Relaxed structures from a DFT study of an adlayer of atomic C on Si-terminated TaSi2(10-12)

They can include metastable forms and reference structures, such as a clean host or a free molecule. Learned potentials proposed many of the starting structures, and made any amorphous part.

A slab (C15Si60Ta27), relaxed in rev-vdW-DF2 with the first 45 atoms held:
102
Lattice="14.3049 0 0 -4.6427 10.6756 0 0 0 22.5" pbc="T T F"
Si 10.787 1.638 6
Si 6.519 2.264 6.038
Si -0.298 5.197 6
Si 9.74 5.822 6.038
Si 2.923 8.755 6
Si -1.344 9.381 6.038
Si 13.721 0.529 6.488
Si 2.636 4.087 6.488
Si 5.857 7.646 6.488
Ta 8.317 0.564 6.88
Si 4.068 1.101 6.86
Ta 11.538 4.123 6.88
Si 7.289 4.66 6.86
Ta 0.454 7.681 6.88
Si 10.509 8.218 6.86
Ta 0.257 3.004 7.31
Ta 3.478 6.563 7.31
Ta 6.698 10.121 7.31
Ta 1.67 0.107 7.74
Ta 4.891 3.665 7.74
Ta 8.112 7.224 7.74
Si 9.069 3.049 7.759
Si -2.015 6.607 7.759
Si 1.205 10.166 7.759
Si 12.182 1.921 8.132
Si 1.098 5.48 8.132
Si 4.319 9.038 8.132
Si 6.761 2.045 8.581
Si 2.493 2.671 8.62
Si 9.981 5.604 8.581
Si 5.714 6.229 8.62
Si -1.103 9.162 8.581
Si 8.935 9.788 8.62
Si 9.695 0.936 9.069
Si -1.389 4.494 9.069
Si 1.831 8.053 9.069
Si 0.042 1.508 9.442
Si 3.263 5.067 9.442
Si 6.483 8.625 9.442
Ta 4.291 0.971 9.461
Ta 7.512 4.53 9.461
Ta 10.733 8.088 9.461
Ta 10.536 3.411 9.891
Ta -0.548 6.97 9.891
Ta 2.672 10.528 9.891
Si 5.083 3.452 10.326
Si 8.276 6.991 10.324
Ta 4.081 7.617 10.294
Si -2.791 10.583 10.324
Ta 11.942 0.502 10.38
Ta 0.831 4.12 10.377
Si 8.163 2.277 10.624
Si 11.326 5.867 10.629
Si 0.306 9.383 10.677
Si 4.911 10.099 11.109
Si 2.687 2.493 11.185
Si 12.812 3.022 11.16
Si 6 6.002 11.188
Si 1.74 6.581 11.174
Si 9.151 9.557 11.205
Si 5.723 1.375 11.615
Si 8.89 4.811 11.678
Si -2.231 8.475 11.711
Si 10.302 1.897 11.87
Ta 3.664 4.905 11.954
Si -0.889 5.461 12.025
Ta 6.725 8.406 12.068
Ta 0.337 1.299 12.234
Si 2.49 9.175 12.178
Ta 3.377 0.238 12.543
Ta 6.559 3.577 12.583
Ta 9.646 7.277 12.574
Ta 8.06 0.891 12.773
Si 3.872 7.221 12.833
Ta 11.127 4.472 12.871
Ta 0.066 8.113 12.92
C 5.611 5.346 13.023
Si 0.873 4.221 13.131
Si 11.519 0.102 13.158
C 2.049 7.523 13.174
C 4.977 2.096 13.421
C -3.048 10.612 13.363
C 7.887 7.408 13.535
Si 3.286 2.821 13.581
Si 4.722 9.638 13.748
C 0.202 2.72 13.758
C 8.13 2.917 13.762
C -0.063 5.834 13.832
C 10.996 6.315 13.801
Si 9.751 9.686 13.76
C 2.57 4.501 13.862
C -0.029 9.869 13.904
C 13.126 0.351 13.97
Si 5.828 0.535 14.047
C 5.068 7.936 14.002
Si 6.338 6.665 14.095
C 9.978 0.53 14.298
Si -1.642 6.796 14.274
Si 12.999 2.106 14.414
Si 9.761 2.323 14.384
C 11.434 3.062 14.358
Si 1.731 6.12 14.619

A slab (C15Si60Ta27), relaxed in rev-vdW-DF2 with the first 45 atoms held:
102
Lattice="14.3049 0 0 -4.6427 10.6756 0 0 0 22.5" pbc="T T F"
Si 10.787 1.638 6
Si 6.519 2.264 6.038
Si -0.298 5.197 6
Si 9.74 5.822 6.038
Si 2.923 8.755 6
Si -1.344 9.381 6.038
Si 13.721 0.529 6.488
Si 2.636 4.087 6.488
Si 5.857 7.646 6.488
Ta 8.317 0.564 6.88
Si 4.068 1.101 6.86
Ta 11.538 4.123 6.88
Si 7.289 4.66 6.86
Ta 0.454 7.681 6.88
Si 10.509 8.218 6.86
Ta 0.257 3.004 7.31
Ta 3.478 6.563 7.31
Ta 6.698 10.121 7.31
Ta 1.67 0.107 7.74
Ta 4.891 3.665 7.74
Ta 8.112 7.224 7.74
Si 9.069 3.049 7.759
Si -2.015 6.607 7.759
Si 1.205 10.166 7.759
Si 12.182 1.921 8.132
Si 1.098 5.48 8.132
Si 4.319 9.038 8.132
Si 6.761 2.045 8.581
Si 2.493 2.671 8.62
Si 9.981 5.604 8.581
Si 5.714 6.229 8.62
Si -1.103 9.162 8.581
Si 8.935 9.788 8.62
Si 9.695 0.936 9.069
Si -1.389 4.494 9.069
Si 1.831 8.053 9.069
Si 0.042 1.508 9.442
Si 3.263 5.067 9.442
Si 6.483 8.625 9.442
Ta 4.291 0.971 9.461
Ta 7.512 4.53 9.461
Ta 10.733 8.088 9.461
Ta 10.536 3.411 9.891
Ta -0.548 6.97 9.891
Ta 2.672 10.528 9.891
Ta 11.952 0.486 10.34
Si 5.006 3.477 10.327
Ta 0.845 4.086 10.339
Si 8.272 6.964 10.332
Ta 4.065 7.645 10.282
Si -2.783 10.559 10.325
Si 8.205 2.285 10.608
Si 11.315 5.861 10.637
Si 0.329 9.361 10.66
Si 12.834 3.017 11.138
Si 1.715 6.585 11.122
Si 2.71 2.471 11.164
Si 5.923 5.992 11.192
Si 9.157 9.507 11.198
Si 4.893 10.101 11.194
Si 5.741 1.383 11.553
Si -2.155 8.414 11.711
Si 8.849 4.685 11.81
Si -0.872 5.455 11.954
Ta 6.714 8.34 12.026
Si 10.486 1.943 12.092
Ta 3.498 5.004 12.105
Si 2.393 9.326 12.109
Ta 0.332 1.218 12.234
Ta 3.415 0.189 12.506
Ta 6.412 3.624 12.542
Ta 9.629 7.238 12.603
Ta 8.056 0.958 12.82
Ta 11.148 4.543 12.842
Si 3.804 7.588 12.825
Si 11.755 0.019 12.895
Ta 0.159 7.974 12.897
Si 0.826 4.128 13.048
C 5.45 5.388 13.081
C 2.143 6.809 13.135
C 4.975 2.07 13.433
C -2.977 10.615 13.398
C 8.178 3.164 13.461
C 7.845 7.267 13.5
Si 3.24 2.646 13.59
C 0.033 2.694 13.669
C -0.152 5.733 13.782
Si 9.851 9.617 13.766
C 13.21 0.244 13.934
C 11.182 2.638 13.865
C 2.48 4.229 13.941
C 10.914 6.257 13.927
C 0.074 9.745 13.86
Si 5.146 9.95 13.938
Si 5.798 0.497 13.976
C 5.11 8.137 13.957
Si 6.228 6.722 14.098
Si -1.688 6.732 14.205
Si 12.872 1.978 14.31
Si 9.461 2.418 14.592
C 8.927 0.665 14.71
Si 1.679 5.831 14.695

A slab (C16Si60Ta27), relaxed in rev-vdW-DF2 with the first 45 atoms held:
103
Lattice="14.3049 0 0 -4.6427 10.6756 0 0 0 22.5" pbc="T T F"
Si 10.787 1.638 6
Si 6.519 2.264 6.038
Si -0.298 5.197 6
Si 9.74 5.822 6.038
Si 2.923 8.755 6
Si -1.344 9.381 6.038
Si 13.721 0.529 6.488
Si 2.636 4.087 6.488
Si 5.857 7.646 6.488
Ta 8.317 0.564 6.88
Si 4.068 1.101 6.86
Ta 11.538 4.123 6.88
Si 7.289 4.66 6.86
Ta 0.454 7.681 6.88
Si 10.509 8.218 6.86
Ta 0.257 3.004 7.31
Ta 3.478 6.563 7.31
Ta 6.698 10.121 7.31
Ta 1.67 0.107 7.74
Ta 4.891 3.665 7.74
Ta 8.112 7.224 7.74
Si 9.069 3.049 7.759
Si -2.015 6.607 7.759
Si 1.205 10.166 7.759
Si 12.182 1.921 8.132
Si 1.098 5.48 8.132
Si 4.319 9.038 8.132
Si 6.761 2.045 8.581
Si 2.493 2.671 8.62
Si 9.981 5.604 8.581
Si 5.714 6.229 8.62
Si -1.103 9.162 8.581
Si 8.935 9.788 8.62
Si 9.695 0.936 9.069
Si -1.389 4.494 9.069
Si 1.831 8.053 9.069
Si 0.042 1.508 9.442
Si 3.263 5.067 9.442
Si 6.483 8.625 9.442
Ta 4.291 0.971 9.461
Ta 7.512 4.53 9.461
Ta 10.733 8.088 9.461
Ta 10.536 3.411 9.891
Ta -0.548 6.97 9.891
Ta 2.672 10.528 9.891
Si 5.05 3.468 10.347
Si 8.274 6.98 10.331
Ta 4.079 7.642 10.289
Si -2.785 10.56 10.326
Ta 11.955 0.493 10.372
Ta 0.861 4.066 10.369
Si 8.192 2.31 10.593
Si 11.342 5.859 10.636
Si 0.299 9.363 10.7
Si 1.73 6.528 11.126
Si 4.92 10.128 11.129
Si 2.739 2.426 11.18
Si 12.811 3.014 11.164
Si 5.966 5.989 11.212
Si 9.145 9.52 11.192
Si 5.761 1.364 11.501
Si 8.882 4.811 11.705
Si -2.191 8.413 11.73
Si 10.369 1.883 11.882
Si -0.84 5.415 12.023
Ta 6.726 8.401 12.04
Ta 3.576 4.925 12.097
Si 2.442 9.139 12.053
Ta 0.304 1.25 12.198
Ta 3.383 0.14 12.55
Ta 6.571 3.592 12.567
Ta 9.65 7.261 12.584
Ta 8.123 1.021 12.78
Si 3.923 7.371 12.781
Ta 11.139 4.502 12.877
Ta 0.142 7.933 12.941
Si 0.977 4.049 13.095
C 5.589 5.35 13.082
C 2.183 6.793 13.11
Si 11.44 0.008 13.199
C -3.081 10.579 13.305
C 5.319 1.697 13.383
Si 3.601 2.608 13.524
C 7.88 7.401 13.52
C 8.195 2.977 13.727
C 0.219 2.616 13.752
Si 9.729 9.656 13.757
C 2.676 9.933 13.798
C 13.085 0.296 13.94
C -0.005 5.688 13.889
C 10.925 6.29 13.899
C 5.117 8.104 13.928
C 2.676 4.145 13.965
C -0.326 9.609 14.013
Si 6.302 6.737 14.102
Si 5.697 0.026 14.229
Si -1.636 6.56 14.168
C 9.909 0.513 14.255
C 11.475 3.037 14.312
Si 13.002 2.041 14.387
Si 9.796 2.335 14.393
Si 4.365 9.659 14.428
Si 1.837 5.782 14.684

A slab (C16Si60Ta27), relaxed in rev-vdW-DF2 with the first 45 atoms held:
103
Lattice="14.3049 0 0 -4.6427 10.6756 0 0 0 22.5" pbc="T T F"
Si 10.787 1.638 6
Si 6.519 2.264 6.038
Si -0.298 5.197 6
Si 9.74 5.822 6.038
Si 2.923 8.755 6
Si -1.344 9.381 6.038
Si 13.721 0.529 6.488
Si 2.636 4.087 6.488
Si 5.857 7.646 6.488
Ta 8.317 0.564 6.88
Si 4.068 1.101 6.86
Ta 11.538 4.123 6.88
Si 7.289 4.66 6.86
Ta 0.454 7.681 6.88
Si 10.509 8.218 6.86
Ta 0.257 3.004 7.31
Ta 3.478 6.563 7.31
Ta 6.698 10.121 7.31
Ta 1.67 0.107 7.74
Ta 4.891 3.665 7.74
Ta 8.112 7.224 7.74
Si 9.069 3.049 7.759
Si -2.015 6.607 7.759
Si 1.205 10.166 7.759
Si 12.182 1.921 8.132
Si 1.098 5.48 8.132
Si 4.319 9.038 8.132
Si 6.761 2.045 8.581
Si 2.493 2.671 8.62
Si 9.981 5.604 8.581
Si 5.714 6.229 8.62
Si -1.103 9.162 8.581
Si 8.935 9.788 8.62
Si 9.695 0.936 9.069
Si -1.389 4.494 9.069
Si 1.831 8.053 9.069
Si 0.042 1.508 9.442
Si 3.263 5.067 9.442
Si 6.483 8.625 9.442
Ta 4.291 0.971 9.461
Ta 7.512 4.53 9.461
Ta 10.733 8.088 9.461
Ta 10.536 3.411 9.891
Ta -0.548 6.97 9.891
Ta 2.672 10.528 9.891
Si 5.019 3.476 10.303
Si 8.24 6.974 10.325
Ta 4.088 7.681 10.309
Si -2.779 10.528 10.313
Ta 0.862 4.049 10.353
Ta 11.972 0.52 10.453
Si 8.18 2.322 10.601
Si 11.379 5.85 10.621
Si 0.289 9.386 10.689
Si 1.76 6.544 11.121
Si 9.218 9.472 11.071
Si 2.724 2.386 11.159
Si 12.778 3.057 11.237
Si 5.969 6.101 11.198
Si 4.935 10.24 11.197
Si 5.738 1.369 11.476
Si 8.793 4.844 11.776
Si -2.173 8.225 11.883
Si 10.323 2.057 11.979
Ta 0.211 1.181 12.062
Ta 3.564 4.929 12.072
Si -0.712 5.422 12.092
Ta 6.827 8.607 12.072
Si 2.448 9.103 12.082
Ta 6.353 3.712 12.494
Ta 9.684 7.234 12.454
Ta 3.268 0.093 12.574
Ta 8.011 1.137 12.83
Si 4.119 7.376 12.835
Si 0.972 3.678 12.9
Ta 11.152 4.553 12.88
Ta 0.224 7.977 12.934
C 7.996 10.437 12.934
C 5.482 5.556 13.135
C 2.367 6.814 13.154
C 5.279 1.623 13.324
C -3.248 10.509 13.275
Si 3.594 2.589 13.446
C -2.838 6.766 13.4
C 7.966 7.314 13.461
C -0.17 2.508 13.621
Si 9.539 9.55 13.597
Si 11.555 0.983 13.719
C 7.828 3.071 13.723
C 2.709 9.96 13.809
C 2.512 4.008 13.912
C -0.023 5.95 13.87
C 5.278 8.347 13.904
C -0.368 9.583 14.039
Si 6.36 6.878 14.141
Si 1.043 10.642 14.166
C 9.775 0.864 14.333
Si 9.502 2.769 14.319
Si 1.746 5.647 14.439
Si 4.433 9.871 14.427
Si 12.673 2.771 14.618
Si -1.72 5.976 14.608
C 11.839 4.34 14.875

A slab (C16Si60Ta27), relaxed in rev-vdW-DF2 with the first 45 atoms held:
103
Lattice="14.3049 0 0 -4.6427 10.6756 0 0 0 22.5" pbc="T T F"
Si 10.787 1.638 6
Si 6.519 2.264 6.038
Si -0.298 5.197 6
Si 9.74 5.822 6.038
Si 2.923 8.755 6
Si -1.344 9.381 6.038
Si 13.721 0.529 6.488
Si 2.636 4.087 6.488
Si 5.857 7.646 6.488
Ta 8.317 0.564 6.88
Si 4.068 1.101 6.86
Ta 11.538 4.123 6.88
Si 7.289 4.66 6.86
Ta 0.454 7.681 6.88
Si 10.509 8.218 6.86
Ta 0.257 3.004 7.31
Ta 3.478 6.563 7.31
Ta 6.698 10.121 7.31
Ta 1.67 0.107 7.74
Ta 4.891 3.665 7.74
Ta 8.112 7.224 7.74
Si 9.069 3.049 7.759
Si -2.015 6.607 7.759
Si 1.205 10.166 7.759
Si 12.182 1.921 8.132
Si 1.098 5.48 8.132
Si 4.319 9.038 8.132
Si 6.761 2.045 8.581
Si 2.493 2.671 8.62
Si 9.981 5.604 8.581
Si 5.714 6.229 8.62
Si -1.103 9.162 8.581
Si 8.935 9.788 8.62
Si 9.695 0.936 9.069
Si -1.389 4.494 9.069
Si 1.831 8.053 9.069
Si 0.042 1.508 9.442
Si 3.263 5.067 9.442
Si 6.483 8.625 9.442
Ta 4.291 0.971 9.461
Ta 7.512 4.53 9.461
Ta 10.733 8.088 9.461
Ta 10.536 3.411 9.891
Ta -0.548 6.97 9.891
Ta 2.672 10.528 9.891
Si 5.072 3.467 10.331
Si 8.277 6.986 10.329
Ta 4.088 7.625 10.291
Si -2.787 10.579 10.319
Ta 11.952 0.492 10.369
Ta 0.864 4.093 10.379
Si 8.176 2.318 10.588
Si 11.347 5.864 10.636
Si 0.28 9.381 10.697
Si 4.907 10.118 11.127
Si 2.723 2.457 11.199
Si 12.818 3.023 11.154
Si 6.004 5.997 11.187
Si 1.732 6.544 11.153
Si 9.149 9.53 11.187
Si 5.768 1.365 11.488
Si 8.895 4.808 11.707
Si -2.259 8.466 11.709
Si 10.359 1.87 11.857
Ta 3.68 4.925 11.999
Si -0.844 5.421 12.032
Ta 6.724 8.404 12.042
Ta 0.317 1.282 12.201
Si 2.384 9.136 12.252
Ta 3.357 0.211 12.542
Ta 6.571 3.599 12.547
Ta 9.644 7.264 12.592
Ta 8.127 1.025 12.793
Si 3.92 7.32 12.801
Ta 11.14 4.487 12.878
Ta 0.018 8.029 12.918
Si 0.984 4.119 13.126
C 5.673 5.393 13.061
C 2.036 7.347 13.094
Si 11.468 0.024 13.175
C -3.091 10.574 13.293
C 5.371 1.745 13.353
Si 3.628 2.753 13.512
C 7.887 7.45 13.543
C 8.259 3.045 13.657
C 0.257 2.654 13.761
C -0.004 5.74 13.833
Si 9.721 9.666 13.754
C 13.101 0.327 13.933
C 2.677 4.371 13.887
C 10.936 6.276 13.878
C 5.099 8.128 13.926
C -0.342 9.703 14.013
C 2.692 10.064 13.952
Si 6.31 6.775 14.132
Si 5.687 0.105 14.246
C 9.943 0.542 14.214
Si -1.648 6.634 14.238
Si 13.038 2.07 14.391
Si 9.838 2.373 14.363
C 11.515 3.074 14.352
Si 4.388 9.7 14.476
Si 1.817 6.008 14.607

A slab (C16Si60Ta27), relaxed in rev-vdW-DF2 with the first 45 atoms held:
103
Lattice="14.3049 0 0 -4.6427 10.6756 0 0 0 22.5" pbc="T T F"
Si 10.787 1.638 6
Si 6.519 2.264 6.038
Si -0.298 5.197 6
Si 9.74 5.822 6.038
Si 2.923 8.755 6
Si -1.344 9.381 6.038
Si 13.721 0.529 6.488
Si 2.636 4.087 6.488
Si 5.857 7.646 6.488
Ta 8.317 0.564 6.88
Si 4.068 1.101 6.86
Ta 11.538 4.123 6.88
Si 7.289 4.66 6.86
Ta 0.454 7.681 6.88
Si 10.509 8.218 6.86
Ta 0.257 3.004 7.31
Ta 3.478 6.563 7.31
Ta 6.698 10.121 7.31
Ta 1.67 0.107 7.74
Ta 4.891 3.665 7.74
Ta 8.112 7.224 7.74
Si 9.069 3.049 7.759
Si -2.015 6.607 7.759
Si 1.205 10.166 7.759
Si 12.182 1.921 8.132
Si 1.098 5.48 8.132
Si 4.319 9.038 8.132
Si 6.761 2.045 8.581
Si 2.493 2.671 8.62
Si 9.981 5.604 8.581
Si 5.714 6.229 8.62
Si -1.103 9.162 8.581
Si 8.935 9.788 8.62
Si 9.695 0.936 9.069
Si -1.389 4.494 9.069
Si 1.831 8.053 9.069
Si 0.042 1.508 9.442
Si 3.263 5.067 9.442
Si 6.483 8.625 9.442
Ta 4.291 0.971 9.461
Ta 7.512 4.53 9.461
Ta 10.733 8.088 9.461
Ta 10.536 3.411 9.891
Ta -0.548 6.97 9.891
Ta 2.672 10.528 9.891
Si 5.051 3.461 10.347
Si 8.279 6.979 10.334
Ta 4.076 7.636 10.285
Si -2.794 10.557 10.324
Ta 11.953 0.512 10.378
Ta 0.863 4.069 10.364
Si 8.219 2.303 10.622
Si 11.343 5.872 10.607
Si 0.294 9.369 10.697
Si 12.815 3.033 11.146
Si 1.729 6.527 11.124
Si 4.938 10.126 11.127
Si 2.73 2.425 11.172
Si 5.955 5.968 11.209
Si 9.119 9.518 11.194
Si 5.761 1.349 11.516
Si 8.87 4.82 11.691
Si -2.196 8.414 11.718
Si -0.83 5.443 12.006
Ta 6.712 8.376 12.04
Si 2.435 9.123 12.025
Si 10.51 1.999 12.088
Ta 3.565 4.912 12.091
Ta 0.28 1.241 12.188
Ta 3.349 0.141 12.549
Ta 6.549 3.562 12.58
Ta 9.626 7.274 12.609
Ta 8.139 0.982 12.797
Ta 11.138 4.612 12.821
Si 3.917 7.347 12.774
Ta 0.141 7.945 12.939
Si 0.944 4.047 13.085
C 5.577 5.334 13.085
C 2.179 6.778 13.103
Si 6.707 10.63 13.223
C -3.113 10.596 13.316
C 5.225 1.672 13.388
Si 3.553 2.612 13.511
C 7.855 7.393 13.535
C 0.107 2.644 13.707
C 8.065 2.841 13.79
C 11.258 2.798 13.849
Si 9.707 9.654 13.771
C 2.613 9.902 13.779
C 13.032 0.26 13.915
C -0.03 5.717 13.886
C 5.081 8.071 13.944
C 2.625 4.13 13.964
C 10.884 6.297 13.968
C -0.386 9.598 14.024
Si -1.672 6.59 14.105
Si 6.277 6.719 14.109
Si 5.643 0.01 14.206
C 9.822 0.434 14.302
Si 12.884 2.015 14.259
Si 4.274 9.586 14.481
Si 9.635 2.249 14.597
Si 1.81 5.78 14.675

A slab (Si60Ta27), relaxed in rev-vdW-DF2 with the first 45 atoms held:
87
Lattice="14.3049 0 0 -4.6427 10.6756 0 0 0 22.5" pbc="T T F"
Si 10.787 1.638 6
Si 6.519 2.264 6.038
Si -0.298 5.197 6
Si 9.74 5.822 6.038
Si 2.923 8.755 6
Si -1.344 9.381 6.038
Si 13.721 0.529 6.488
Si 2.636 4.087 6.488
Si 5.857 7.646 6.488
Ta 8.317 0.564 6.88
Si 4.068 1.101 6.86
Ta 11.538 4.123 6.88
Si 7.289 4.66 6.86
Ta 0.454 7.681 6.88
Si 10.509 8.218 6.86
Ta 0.257 3.004 7.31
Ta 3.478 6.563 7.31
Ta 6.698 10.121 7.31
Ta 1.67 0.107 7.74
Ta 4.891 3.665 7.74
Ta 8.112 7.224 7.74
Si 9.069 3.049 7.759
Si -2.015 6.607 7.759
Si 1.205 10.166 7.759
Si 12.182 1.921 8.132
Si 1.098 5.48 8.132
Si 4.319 9.038 8.132
Si 6.761 2.045 8.581
Si 2.493 2.671 8.62
Si 9.981 5.604 8.581
Si 5.714 6.229 8.62
Si -1.103 9.162 8.581
Si 8.935 9.788 8.62
Si 9.695 0.936 9.069
Si -1.389 4.494 9.069
Si 1.831 8.053 9.069
Si 0.042 1.508 9.442
Si 3.263 5.067 9.442
Si 6.483 8.625 9.442
Ta 4.291 0.971 9.461
Ta 7.512 4.53 9.461
Ta 10.733 8.088 9.461
Ta 10.536 3.411 9.891
Ta -0.548 6.97 9.891
Ta 2.672 10.528 9.891
Ta 11.949 0.514 10.301
Si 5.046 3.442 10.312
Ta 0.865 4.073 10.302
Si 8.267 7.001 10.312
Ta 4.086 7.631 10.301
Si -2.817 10.559 10.312
Si 8.179 2.326 10.697
Si 11.399 5.885 10.697
Si 0.315 9.443 10.697
Si 12.777 3.083 11.174
Si 1.693 6.642 11.174
Si 4.914 10.2 11.174
Si 2.701 2.459 11.259
Si 5.922 6.018 11.259
Si 9.143 9.576 11.26
Si 5.649 1.36 11.713
Si 8.87 4.918 11.713
Si -2.214 8.477 11.714
Ta 0.288 1.41 12.023
Ta 3.508 4.969 12.022
Ta 6.729 8.528 12.023
Si 10.402 1.926 12.21
Si -0.681 5.484 12.209
Si 2.539 9.043 12.21
Ta 3.324 0.23 12.387
Ta 6.545 3.789 12.387
Ta 9.766 7.347 12.387
Ta 7.913 0.915 12.84
Ta 11.134 4.473 12.839
Ta 0.05 8.031 12.839
Si 12.209 0.266 12.943
Si 1.125 3.823 12.943
Si 4.346 7.381 12.943
Si 4.156 2.667 13.238
Si 7.377 6.226 13.238
Si -3.706 9.785 13.238
Si 12.764 2.645 13.577
Si 8.865 3.315 13.62
Si 1.678 6.202 13.576
Si -2.217 6.872 13.62
Si 4.897 9.759 13.575
Si 1.002 10.431 13.619
